Relaxed crystal structures

Sc2TiO5 (C2/m), relaxed in r2SCAN:
{"group": "I2/m", "cell": {"a": 7.711, "b": 3.97, "c": 6.347, "beta": 92.22}, "sites": [["Ti", "2a", 0, 0, 0], ["Sc", "4i", 0.3092, 0.5, 0.0574], ["O", "2b", 0, 0.5, 0], ["O", "4i", 0.242, 0, 0.0971], ["O", "4i", 0.0528, 0, 0.7019]]}

Sc2TiO5 (Cm), relaxed in r2SCAN:
{"group": "Im", "cell": {"a": 8.054, "b": 3.852, "c": 6.584, "beta": 87.22}, "sites": [["Sc", "2a", 0, 0, 0], ["Ti", "2a", 0.3056, 0.5, 0.076], ["Sc", "2a", 0.6557, 0.5, 0.934], ["O", "2a", 0.0688, 0.5, 0.0167], ["O", "2a", 0.255, 0, 0.121], ["O", "2a", 0.7498, 0, 0.9202], ["O", "2a", 0.0204, 0, 0.6895], ["O", "2a", 0.922, 0, 0.3279]]}

ScAlTiO5 (Cm), relaxed in r2SCAN:
{"group": "Im", "cell": {"a": 7.232, "b": 3.88, "c": 6.189, "beta": 92.67}, "sites": [["Al", "2a", 0, 0, 0], ["Ti", "2a", 0.3044, 0.5, 0.0557], ["Sc", "2a", 0.6988, 0.5, 0.9511], ["O", "2a", 0.0145, 0.5, 0.0084], ["O", "2a", 0.2458, 0, 0.0932], ["O", "2a", 0.7562, 0, 0.9016], ["O", "2a", 0.0387, 0, 0.7008], ["O", "2a", 0.9233, 0, 0.304]]}

Sc2Ti2O7 (C2/m), relaxed in r2SCAN:
{"group": "C2/m", "cell": {"a": 10.762, "b": 3.879, "c": 6.361, "beta": 95.92}, "sites": [["Sc", "4i", 0.211, 0, 0.1804], ["Ti", "4i", 0.9363, 0, 0.2815], ["O", "2a", 0, 0, 0], ["O", "4i", 0.2585, 0.5, 0.1461], ["O", "4i", 0.9018, 0.5, 0.2775], ["O", "4i", 0.101, 0, 0.4156]]}

Y2Ti2O7 (C2/m), relaxed in r2SCAN:
{"group": "C2/m", "cell": {"a": 6.765, "b": 9.364, "c": 5.219, "beta": 101.18}, "sites": [["Y", "4g", 0, 0.3099, 0], ["Ti", "4i", 0.245, 0, 0.4026], ["O", "2c", 0, 0, 0.5], ["O", "4i", 0.422, 0, 0.7225], ["O", "8j", 0.2336, 0.1626, 0.2081]]}

Y2Ti2O7 (C2/m), relaxed in PBEsol:
{"group": "C2/m", "cell": {"a": 6.698, "b": 9.342, "c": 5.21, "beta": 101}, "sites": [["Y", "4g", 0, 0.3105, 0], ["Ti", "4i", 0.2469, 0, 0.4012], ["O", "2c", 0, 0, 0.5], ["O", "4i", 0.4248, 0, 0.7227], ["O", "8j", 0.2326, 0.1632, 0.2072]]}

ZrTiO4 (Cmcm), relaxed in r2SCAN:
{"group": "Cmcm", "cell": {"a": 5.995, "b": 8.339, "c": 6.612}, "sites": [["Zr", "4a", 0, 0, 0], ["Ti", "4c", 0, 0.3682, 0.25], ["O", "8g", 0.2739, 0.481, 0.25], ["O", "8f", 0, 0.2446, 0.0351]]}

ZrTiO4 (C2/m), relaxed in r2SCAN:
{"group": "C2/m", "cell": {"a": 12.74, "b": 3.871, "c": 6.794, "beta": 107.05}, "sites": [["Ti", "4i", 0.1924, 0, 0.2955], ["Zr", "4i", 0.1047, 0, 0.7202], ["O", "4i", 0.1297, 0, 0.0287], ["O", "4i", 0.2676, 0, 0.6485], ["O", "4i", 0.0625, 0, 0.3798], ["O", "4i", 0.3484, 0, 0.2785]]}
